Relaxed structures from a DFT study of a Si dangling bond (backed by three Si) near the interface of Al2O3 on Si(001)

They can include metastable forms and reference structures, such as a clean host or a free molecule. Learned potentials proposed many of the starting structures, and made any amorphous part.

A periodic cell (Al54H3O93Si104, charge +1), relaxed in HSE06:
254
Lattice="10.8885 0 0 0 10.8885 0 0.0498 0.3116 31.9149" pbc="T T T"
O 1.395 4.224 0.101
O 3.986 7.108 0.138
Si 8.346 2.599 0.547
Si 0.191 5.288 0.543
Si 5.027 5.913 0.521
Si 5.901 10.503 0.535
Si 10.681 0.498 0.665
Si 2.518 3.177 0.716
Si 2.979 8.258 0.732
Si 7.564 8.887 1.146
Si 1.345 6.951 1.826
Si 6.837 1.376 1.853
Si 9.528 4.167 1.9
Si 6.76 6.885 1.891
Si 9.556 9.722 1.931
Si 1.399 1.557 1.998
Si 4.071 4.332 1.992
Si 4.239 9.692 2.018
Si 5.487 2.853 3.176
Si 8.197 5.569 3.224
Si 0.036 8.298 3.224
Si 2.801 0.167 3.274
Si 10.867 2.868 3.345
Si 2.682 5.658 3.321
Si 8.159 0.15 3.362
Si 5.516 8.316 3.389
Si 4.133 1.547 4.622
Si 6.831 4.205 4.584
Si 9.538 6.962 4.6
Si 1.405 9.673 4.592
Si 9.556 1.503 4.704
Si 1.363 4.251 4.664
Si 4.09 6.946 4.681
Si 6.864 9.655 4.742
Si 0.053 0.123 5.988
Si 5.468 0.171 6.014
Si 2.751 2.882 5.987
Si 8.175 2.88 6.005
Si 0.009 5.615 5.997
Si 5.478 5.565 5.97
Si 2.748 8.337 6.001
Si 8.229 8.289 6.041
Si 1.398 1.503 7.349
Si 4.116 4.231 7.342
Si 6.835 1.519 7.381
Si 9.549 4.242 7.356
Si 6.831 6.925 7.357
Si 1.392 6.965 7.358
Si 4.104 9.686 7.365
Si 9.593 9.671 7.365
Si 2.742 0.143 8.722
Si 8.225 0.147 8.711
Si 0.023 2.862 8.702
Si 5.466 2.89 8.713
Si 2.768 5.593 8.699
Si 8.198 5.589 8.725
Si 0.05 8.327 8.724
Si 5.474 8.309 8.705
Si 4.111 1.511 10.046
Si 1.396 4.229 10.042
Si 9.564 1.506 10.102
Si 6.84 4.23 10.08
Si 4.128 6.941 10.081
Si 9.561 6.98 10.06
Si 1.388 9.676 10.107
Si 6.861 9.665 10.054
Si 5.516 0.179 11.371
Si 2.737 2.847 11.395
Si 8.17 2.858 11.448
Si 0.04 5.613 11.376
Si 2.755 8.294 11.431
Si 8.208 8.318 11.446
Si 0.024 0.14 11.485
Si 5.53 5.614 11.451
Si 4.157 4.176 12.697
Si 9.536 4.291 12.711
Si 4.18 9.686 12.677
Si 1.4 1.518 12.819
Si 6.825 1.483 12.841
Si 1.377 6.931 12.788
Si 6.901 6.964 12.861
Si 9.518 9.679 12.857
Si 2.818 5.517 14.01
Si 10.837 2.94 14.058
Si 5.526 8.421 14.103
Si 2.856 10.991 14.064
Si 5.446 2.864 14.167
Si 8.274 5.57 14.23
Si 10.874 8.272 14.169
Si 8.147 0.145 14.274
Si 4.151 6.966 15.26
Si 1.436 4.189 15.361
Si 1.44 9.669 15.363
Si 9.496 1.654 15.515
Si 6.829 4.194 15.532
Si 4.101 1.473 15.557
Si 9.597 6.939 15.687
Si 6.767 9.681 15.712
Si 0.463 0.603 16.398
Si 2.154 2.281 16.559
Si 5.694 5.903 16.644
Si 2.672 8.131 16.613
Si 0.518 5.801 16.761
Si 7.954 2.724 17.037
Si 7.974 8.101 17.023
Si 5.601 0.432 17.085
O 1.567 7.016 17.142
O 6.851 6.911 17.275
O 6.973 1.378 17.496
H 0.151 0.314 17.826
H 4.914 5.352 17.768
O 3.593 8.705 17.793
O 2.18 2.351 18.22
O 0.443 5.037 18.206
O 8.519 8.757 18.386
O 8.284 3.343 18.464
O 5.206 0.372 18.718
Al 1.072 3.619 19.247
Al 1.616 0.847 19.282
O 1.492 10.027 19.28
Al 7.033 0.885 19.4
Al 3.734 8.26 19.451
O 8.79 0.603 19.598
O 2.508 4.661 19.599
O 5.432 7.603 19.612
O 0.353 2.045 19.687
O 5.42 4.693 19.826
Al 1.168 6.038 19.753
O 7.924 5.606 19.856
Al 8.651 9.632 19.926
Al 6.263 6.146 20.043
O 2.25 7.468 19.995
Al 7.636 3.77 20.137
O 10.696 7.194 20.091
O 6.586 2.289 20.308
Al 0.859 8.772 20.347
O 6.914 10.165 20.31
Al 4.454 0.207 20.401
O 2.91 1.05 20.489
Al 9.837 1.594 20.625
Al 3.912 4.417 20.579
O 0.292 4.664 20.577
Al 9.124 6.627 20.694
O 4.293 9.402 20.683
O 10.172 9.616 20.805
Al 6.03 8.716 20.958
O 8.081 8.102 21.074
O 9.073 3.125 21.152
O 4.145 3.025 21.631
O 6.125 6.596 21.791
O 5.233 0.726 21.916
O 10.612 0.918 22.042
O 3.42 5.482 22.013
Al 2.833 1.886 22.05
Al 5.863 2.491 22.055
O 6.939 4.045 22.05
Al 10.438 4.436 22.137
O 1.381 9.188 22.107
O 9.092 5.689 22.224
O 1.553 3.095 22.395
Al 10.655 10.023 22.512
Al 4.669 6.455 22.75
O 6.224 9.128 22.727
O 7.37 1.661 22.906
Al 8.214 8.435 22.874
Al 6.674 10.922 22.899
Al 8.334 3.11 22.957
Al 2.183 4.632 22.979
O 0.728 5.591 23.052
Al 7.234 5.567 23.086
O 10.001 8.295 23.178
O 2.18 0.861 23.309
O 3.995 7.954 23.252
O 8.352 10.204 23.254
O 10.081 3.163 23.427
Al 2.435 8.746 23.398
Al 0.445 1.806 23.486
Al 10.914 6.982 23.933
O 7.666 7.141 23.948
O 5.298 2.727 23.969
O 5.5 5.565 23.989
O 10.765 10.798 24.243
O 7.973 4.346 24.298
Al 4.99 9.164 24.265
O 2.993 4.154 24.459
O 5.733 10.814 24.485
O 1.478 7.818 24.567
Al 4.767 4.2 24.703
O 3.199 9.726 24.724
Al 9.149 10.457 24.829
Al 2.141 0.417 25.058
Al 5.084 1.409 25.074
O 1.052 2.04 25.278
O 10.284 6.148 25.355
Al 8.889 5.068 25.574
Al 7.411 7.675 25.628
O 5.726 8.291 25.643
O 3.45 1.544 25.655
O 8.577 9.024 25.7
Al 2.351 3.108 25.83
O 8.552 0.569 26.191
Al 2.025 8.437 26.176
O 7.747 6.104 26.435
O 1.455 10.215 26.436
O 4.535 4.339 26.483
O 5.872 1.982 26.568
O 1.867 4.855 26.656
O 3.49 7.428 26.746
O 9.879 4.231 26.805
Al 0.287 5.752 26.918
Al 3.443 5.698 27.05
Al 7.36 1.35 27.176
O 0.824 7.521 27.183
Al 8.246 9.751 27.347
Al 5.212 8.112 27.413
O 2.807 2.847 27.694
Al 4.759 2.86 27.683
O 7.259 8.293 27.68
Al 0.423 10.866 27.722
O 9.956 9.73 27.949
Al 9.672 2.984 27.973
O 7.967 2.641 28.159
Al 7.633 6.594 28.154
O 7.074 10.88 28.235
O 10.632 1.533 28.304
O 5.676 6.538 28.253
O 4.705 9.41 28.398
O 9.444 6.905 28.542
Al 10.659 8.141 28.473
Al 1.92 4.209 28.711
O 0.506 5.239 28.688
O 4.464 1.345 28.821
O 3.347 5.268 28.823
Al 2.733 1.545 28.939
O 1.797 10.96 28.94
O 5.629 3.773 28.963
Al 5.48 10.737 29.126
O 7.973 5.23 29.284
Al 5.021 5.394 29.399
Al 7.317 3.635 29.517
Al 9.82 5.418 29.611
O 9.891 3.506 29.672
O 1.665 2.735 29.82
O 0.541 8.61 29.896
Al 10.892 2.098 30.113
Al 1.385 9.966 30.372
O 5.759 10.849 30.861
O 0.388 0.48 31.03
O 5.495 5.587 31.034
O 7.519 3.183 31.159
O 10.26 6.003 31.184
H 3.356 2.849 31.546
O 2.567 9.636 31.54
O 9.756 2.01 31.911

A periodic cell (Al54H3O93Si104, net moment 1 μB), relaxed in HSE06:
254
Lattice="10.8885 0 0 0 10.8885 0 0.0498 0.3116 31.9149" pbc="T T T"
O 1.425 4.231 0.092
O 4.021 7.095 0.137
Si 0.221 5.294 0.549
Si 5.095 5.925 0.54
Si 5.989 10.439 0.511
Si 8.369 2.586 0.557
Si 10.696 0.463 0.687
Si 2.544 3.186 0.731
Si 3.025 8.252 0.736
Si 7.709 8.792 0.737
Si 6.863 1.345 1.847
Si 1.372 6.958 1.829
Si 9.55 4.17 1.897
Si 6.793 6.966 1.86
Si 9.505 9.711 1.902
Si 1.416 1.556 1.995
Si 4.102 4.344 1.994
Si 4.296 9.684 2.01
Si 5.514 2.845 3.162
Si 8.196 5.595 3.184
Si 0.033 8.321 3.192
Si 2.834 0.159 3.253
Si 10.883 2.867 3.346
Si 2.705 5.663 3.325
Si 8.203 0.148 3.355
Si 5.534 8.279 3.382
Si 4.154 1.546 4.609
Si 6.848 4.222 4.561
Si 9.553 6.966 4.575
Si 1.413 9.68 4.57
Si 9.556 1.513 4.702
Si 1.379 4.255 4.658
Si 4.098 6.968 4.687
Si 6.88 9.65 4.709
Si 0.067 0.136 5.975
Si 5.491 0.166 5.995
Si 2.769 2.883 5.976
Si 8.187 2.902 5.997
Si 0.019 5.624 5.984
Si 5.487 5.571 5.959
Si 2.744 8.345 5.996
Si 8.242 8.294 6.022
Si 1.413 1.508 7.339
Si 4.131 4.236 7.333
Si 6.845 6.931 7.343
Si 9.606 9.677 7.35
Si 6.847 1.527 7.364
Si 9.559 4.256 7.35
Si 1.395 6.975 7.353
Si 4.114 9.694 7.351
Si 2.757 0.151 8.715
Si 8.237 0.155 8.696
Si 0.035 2.872 8.691
Si 5.477 2.893 8.705
Si 2.778 5.601 8.687
Si 8.209 5.601 8.721
Si 0.056 8.336 8.72
Si 5.485 8.316 8.691
Si 4.122 1.52 10.042
Si 1.407 4.239 10.033
Si 6.871 9.675 10.041
Si 9.575 1.514 10.091
Si 6.85 4.237 10.072
Si 4.138 6.949 10.07
Si 9.569 6.991 10.057
Si 1.399 9.685 10.098
Si 5.527 0.186 11.364
Si 2.747 2.857 11.39
Si 8.181 2.866 11.44
Si 0.05 5.622 11.37
Si 5.539 5.621 11.443
Si 2.766 8.302 11.423
Si 8.215 8.329 11.441
Si 0.035 0.149 11.477
Si 4.165 4.186 12.694
Si 9.546 4.299 12.706
Si 4.19 9.695 12.672
Si 1.408 1.528 12.814
Si 6.835 1.492 12.836
Si 1.386 6.94 12.782
Si 6.908 6.973 12.855
Si 9.526 9.69 12.851
Si 2.827 5.527 14.008
Si 10.845 2.95 14.056
Si 5.534 8.429 14.101
Si 2.865 11.001 14.059
Si 5.455 2.873 14.164
Si 8.282 5.579 14.224
Si 10.883 8.282 14.164
Si 8.156 0.156 14.271
Si 4.159 6.976 15.261
Si 1.443 4.199 15.36
Si 1.449 9.678 15.359
Si 9.503 1.664 15.517
Si 6.839 4.203 15.531
Si 4.107 1.484 15.556
Si 9.604 6.949 15.683
Si 6.775 9.692 15.711
Si 0.473 0.613 16.396
Si 2.161 2.292 16.561
Si 5.703 5.912 16.642
Si 2.679 8.14 16.613
Si 0.523 5.812 16.758
Si 7.96 2.734 17.039
Si 7.981 8.111 17.022
Si 5.605 0.442 17.086
O 1.573 7.026 17.144
O 6.859 6.921 17.278
O 6.976 1.388 17.502
H 0.165 0.323 17.826
H 4.923 5.364 17.768
O 3.592 8.715 17.799
O 2.182 2.363 18.223
O 0.446 5.05 18.207
O 8.524 8.764 18.389
O 8.287 3.351 18.47
O 5.206 0.386 18.721
Al 1.07 3.631 19.249
Al 1.615 0.859 19.283
O 1.489 10.039 19.29
Al 7.033 0.894 19.403
Al 3.733 8.269 19.456
O 8.79 0.611 19.604
O 2.505 4.671 19.607
O 5.43 7.61 19.622
O 0.35 2.056 19.686
O 5.416 4.703 19.832
Al 1.164 6.049 19.756
O 7.922 5.614 19.864
Al 8.65 9.638 19.93
O 2.247 7.479 20
Al 7.639 3.777 20.143
Al 6.262 6.153 20.055
O 10.694 7.205 20.098
O 6.587 2.299 20.312
O 6.913 10.17 20.307
Al 4.452 0.22 20.404
Al 0.858 8.784 20.357
O 2.907 1.061 20.495
Al 9.838 1.602 20.629
Al 3.909 4.427 20.587
O 0.283 4.677 20.576
Al 9.124 6.633 20.705
O 4.291 9.414 20.685
O 10.169 9.623 20.812
Al 6.028 8.727 20.964
O 8.079 8.108 21.083
O 9.073 3.131 21.157
O 4.143 3.033 21.636
O 6.123 6.604 21.801
O 5.237 0.734 21.916
O 10.618 0.927 22.042
O 3.419 5.494 22.017
Al 2.824 1.9 22.056
Al 5.862 2.5 22.063
O 6.939 4.053 22.056
Al 10.443 4.44 22.144
O 1.379 9.201 22.116
O 9.093 5.693 22.232
O 1.543 3.111 22.385
Al 10.647 10.032 22.52
O 6.22 9.139 22.731
Al 4.667 6.464 22.761
O 7.372 1.669 22.908
Al 8.211 8.442 22.887
Al 6.672 10.931 22.907
Al 8.335 3.119 22.964
Al 2.183 4.641 22.983
O 0.729 5.602 23.056
Al 7.232 5.574 23.1
O 10 8.301 23.185
O 2.179 0.88 23.321
O 3.991 7.964 23.259
O 8.352 10.213 23.255
O 10.081 3.167 23.432
Al 2.433 8.762 23.409
Al 0.44 1.806 23.501
Al 10.912 6.989 23.946
O 5.301 2.732 23.972
O 5.497 5.567 23.995
O 7.661 7.149 23.959
O 10.752 10.818 24.244
O 7.972 4.351 24.305
Al 4.986 9.176 24.275
O 2.996 4.145 24.447
O 5.734 10.826 24.492
O 1.474 7.834 24.575
Al 4.762 4.202 24.711
O 3.204 9.749 24.721
Al 9.139 10.476 24.838
Al 2.151 0.438 25.078
Al 5.089 1.422 25.089
O 1.057 2.053 25.285
O 10.276 6.148 25.359
Al 8.886 5.065 25.591
Al 7.406 7.681 25.647
O 5.718 8.294 25.646
O 3.457 1.565 25.677
O 8.565 9.04 25.698
Al 2.342 3.139 25.849
O 8.546 0.589 26.191
Al 2.013 8.44 26.195
O 7.74 6.103 26.442
O 1.451 10.224 26.441
O 4.516 4.342 26.486
O 5.882 2.006 26.571
O 1.864 4.884 26.612
O 9.88 4.224 26.813
O 3.482 7.436 26.757
Al 0.288 5.748 26.923
Al 3.423 5.703 27.064
Al 7.362 1.365 27.192
O 0.811 7.522 27.181
Al 5.204 8.115 27.421
Al 8.237 9.759 27.355
O 2.776 2.872 27.716
Al 4.749 2.866 27.689
O 7.26 8.29 27.67
Al 0.425 10.864 27.751
O 9.948 9.73 27.943
Al 9.681 2.985 27.999
O 7.973 2.648 28.178
Al 7.63 6.592 28.167
O 7.066 10.885 28.232
O 10.63 1.527 28.332
O 5.67 6.544 28.261
O 4.705 9.425 28.389
O 9.445 6.899 28.539
Al 10.65 8.143 28.475
O 0.516 5.238 28.685
O 4.45 1.357 28.794
Al 1.918 4.205 28.789
O 3.34 5.274 28.836
O 1.811 10.957 28.943
Al 2.722 1.552 28.953
O 5.624 3.781 28.962
Al 5.468 10.751 29.137
O 7.976 5.23 29.29
Al 5.018 5.403 29.418
Al 7.308 3.642 29.536
Al 9.825 5.419 29.625
O 9.909 3.518 29.684
O 1.66 2.725 29.857
O 0.561 8.619 29.872
Al 10.877 2.095 30.173
Al 1.406 9.961 30.385
O 5.705 10.914 30.858
O 0.416 0.464 31.043
O 5.516 5.573 31.04
O 7.545 3.177 31.163
O 10.297 6.01 31.181
O 2.601 9.608 31.524
H 3.383 2.857 31.56
O 9.79 2.002 31.896

A periodic cell (Al54H3O93Si104, charge -1), relaxed in HSE06:
254
Lattice="10.8885 0 0 0 10.8885 0 0.0498 0.3116 31.9149" pbc="T T T"
O 1.455 4.235 0.071
O 4.025 7.083 0.134
Si 7.839 8.669 0.317
Si 0.242 5.289 0.545
Si 6.086 10.338 0.477
Si 8.367 2.562 0.57
Si 5.139 5.946 0.554
Si 10.667 0.408 0.706
Si 2.562 3.184 0.736
Si 3.048 8.248 0.749
Si 6.857 1.298 1.836
Si 1.378 6.961 1.832
Si 6.852 7.074 1.785
Si 9.394 9.644 1.829
Si 9.555 4.168 1.885
Si 1.414 1.539 1.973
Si 4.123 4.349 1.991
Si 4.343 9.686 1.995
Si 5.527 2.83 3.145
Si 8.179 5.623 3.132
Si 10.888 8.339 3.148
Si 2.848 0.147 3.227
Si 8.219 0.125 3.334
Si 10.889 2.858 3.331
Si 2.715 5.66 3.322
Si 5.554 8.261 3.362
Si 6.857 4.231 4.527
Si 9.552 6.962 4.545
Si 1.405 9.675 4.535
Si 4.157 1.539 4.591
Si 1.383 4.25 4.645
Si 9.553 1.502 4.682
Si 4.109 6.974 4.674
Si 6.881 9.647 4.694
Si 5.492 5.567 5.94
Si 0.071 0.133 5.955
Si 5.492 0.162 5.979
Si 2.774 2.877 5.961
Si 8.19 2.907 5.97
Si 0.017 5.624 5.962
Si 2.738 8.346 5.972
Si 8.246 8.289 6.002
Si 1.414 1.503 7.325
Si 6.85 1.53 7.343
Si 4.136 4.233 7.317
Si 9.559 4.256 7.333
Si 6.848 6.928 7.327
Si 1.395 6.975 7.333
Si 4.11 9.691 7.333
Si 9.609 9.673 7.331
Si 2.759 0.148 8.703
Si 8.239 0.155 8.677
Si 0.036 2.87 8.675
Si 5.48 2.89 8.692
Si 2.78 5.601 8.669
Si 8.21 5.599 8.708
Si 0.057 8.334 8.706
Si 5.485 8.313 8.673
Si 4.124 1.518 10.031
Si 1.408 4.238 10.019
Si 9.57 6.99 10.046
Si 6.87 9.675 10.025
Si 9.576 1.513 10.076
Si 6.851 4.235 10.06
Si 4.139 6.948 10.057
Si 1.4 9.683 10.087
Si 5.529 0.184 11.355
Si 2.748 2.857 11.379
Si 8.182 2.864 11.43
Si 0.052 5.621 11.359
Si 5.539 5.62 11.432
Si 2.768 8.301 11.414
Si 8.214 8.33 11.428
Si 0.035 0.148 11.467
Si 4.166 4.186 12.687
Si 9.547 4.298 12.697
Si 4.191 9.694 12.666
Si 1.409 1.528 12.805
Si 6.835 1.491 12.828
Si 1.388 6.939 12.774
Si 6.908 6.973 12.846
Si 9.526 9.69 12.843
Si 2.827 5.527 14.004
Si 10.845 2.949 14.052
Si 5.534 8.428 14.097
Si 2.866 11.002 14.054
Si 5.456 2.872 14.159
Si 8.283 5.58 14.216
Si 10.884 8.283 14.156
Si 8.156 0.156 14.267
Si 4.161 6.974 15.259
Si 1.442 4.199 15.357
Si 1.451 9.677 15.354
Si 9.503 1.663 15.516
Si 6.842 4.202 15.527
Si 4.107 1.485 15.554
Si 9.604 6.951 15.677
Si 6.774 9.693 15.71
Si 0.475 0.613 16.392
Si 2.16 2.294 16.561
Si 5.707 5.91 16.64
Si 2.68 8.139 16.61
Si 0.522 5.813 16.754
Si 7.96 2.733 17.042
Si 7.982 8.113 17.021
Si 5.602 0.444 17.088
O 1.574 7.025 17.142
O 6.859 6.923 17.277
O 6.974 1.389 17.507
H 0.169 0.324 17.823
H 4.934 5.357 17.768
O 3.588 8.711 17.803
O 2.173 2.365 18.226
O 0.443 5.054 18.206
O 8.524 8.762 18.391
O 8.287 3.351 18.473
O 5.198 0.39 18.723
Al 1.607 0.86 19.285
Al 1.055 3.633 19.252
O 1.48 10.04 19.298
Al 7.026 0.892 19.408
Al 3.726 8.265 19.461
O 8.782 0.608 19.612
O 2.489 4.67 19.621
O 5.423 7.606 19.632
O 0.339 2.056 19.686
O 5.395 4.707 19.837
Al 1.151 6.05 19.761
O 7.912 5.609 19.875
Al 8.643 9.631 19.936
O 2.238 7.479 20.004
Al 6.251 6.148 20.071
O 10.684 7.207 20.106
Al 7.643 3.772 20.151
O 6.582 2.3 20.314
O 6.906 10.162 20.301
Al 4.442 0.222 20.409
Al 0.85 8.785 20.368
O 2.896 1.063 20.502
Al 9.833 1.595 20.637
Al 3.895 4.428 20.599
O 0.256 4.681 20.571
Al 9.118 6.626 20.719
O 4.283 9.416 20.685
O 10.16 9.622 20.82
Al 6.02 8.727 20.972
O 8.073 8.103 21.093
O 9.069 3.124 21.165
O 4.134 3.03 21.643
O 6.113 6.6 21.815
O 5.238 0.731 21.915
O 10.62 0.923 22.045
O 3.41 5.496 22.025
Al 2.804 1.909 22.062
Al 5.856 2.497 22.072
O 6.934 4.051 22.061
O 1.37 9.204 22.125
Al 10.445 4.431 22.153
O 9.087 5.683 22.241
O 1.523 3.122 22.369
Al 10.633 10.029 22.531
O 6.212 9.14 22.736
Al 4.659 6.461 22.777
O 7.37 1.666 22.907
Al 8.202 8.438 22.901
Al 6.667 10.931 22.918
Al 8.329 3.118 22.974
Al 2.175 4.639 22.99
O 0.724 5.602 23.061
Al 7.223 5.569 23.116
O 9.992 8.295 23.192
O 2.172 0.895 23.335
O 3.982 7.963 23.267
O 8.348 10.211 23.257
O 10.074 3.159 23.441
Al 2.425 8.767 23.422
Al 0.427 1.793 23.521
O 5.302 2.722 23.978
O 5.487 5.554 24.005
Al 10.904 6.984 23.963
O 7.649 7.146 23.972
O 10.736 10.824 24.247
O 7.964 4.343 24.313
Al 4.977 9.178 24.286
O 2.996 4.111 24.43
O 5.731 10.827 24.5
O 1.466 7.84 24.584
Al 4.751 4.189 24.721
O 3.206 9.766 24.712
Al 9.125 10.483 24.85
Al 2.156 0.447 25.099
Al 5.086 1.421 25.108
O 1.055 2.053 25.296
O 10.257 6.137 25.363
Al 8.873 5.051 25.609
O 5.703 8.285 25.65
O 3.456 1.573 25.707
Al 7.395 7.676 25.669
O 8.544 9.047 25.7
Al 2.325 3.159 25.87
O 8.542 0.606 26.19
Al 1.994 8.425 26.218
O 1.446 10.215 26.447
O 4.483 4.33 26.493
O 1.852 4.911 26.539
O 7.721 6.086 26.45
O 5.884 2.018 26.577
O 9.871 4.204 26.819
O 3.467 7.427 26.77
Al 0.282 5.727 26.927
Al 3.385 5.692 27.08
Al 7.358 1.365 27.203
O 0.794 7.504 27.18
Al 5.188 8.103 27.429
Al 8.225 9.748 27.372
O 2.733 2.891 27.749
Al 4.731 2.859 27.699
O 7.256 8.27 27.659
Al 0.423 10.842 27.777
O 9.938 9.711 27.942
Al 9.683 2.967 28.018
O 7.97 2.639 28.198
Al 7.623 6.577 28.183
O 7.053 10.875 28.223
O 5.658 6.536 28.27
O 10.623 1.505 28.35
O 4.699 9.425 28.379
O 9.451 6.862 28.518
Al 10.637 8.123 28.48
O 0.527 5.205 28.68
O 4.434 1.35 28.776
Al 1.913 4.181 28.908
O 3.322 5.268 28.855
Al 2.708 1.54 28.969
O 5.611 3.779 28.966
O 1.812 10.94 28.952
Al 5.459 10.742 29.152
O 7.975 5.214 29.296
Al 5.008 5.402 29.437
Al 7.291 3.634 29.554
Al 9.825 5.398 29.631
O 9.922 3.505 29.695
O 0.6 8.597 29.839
O 1.652 2.683 29.911
Al 10.854 2.062 30.217
Al 1.407 9.942 30.402
O 5.67 10.936 30.86
O 5.523 5.565 31.048
O 0.398 0.424 31.051
O 7.551 3.167 31.17
O 10.333 6 31.164
O 2.605 9.595 31.533
H 3.411 2.865 31.564
O 9.79 1.979 31.895
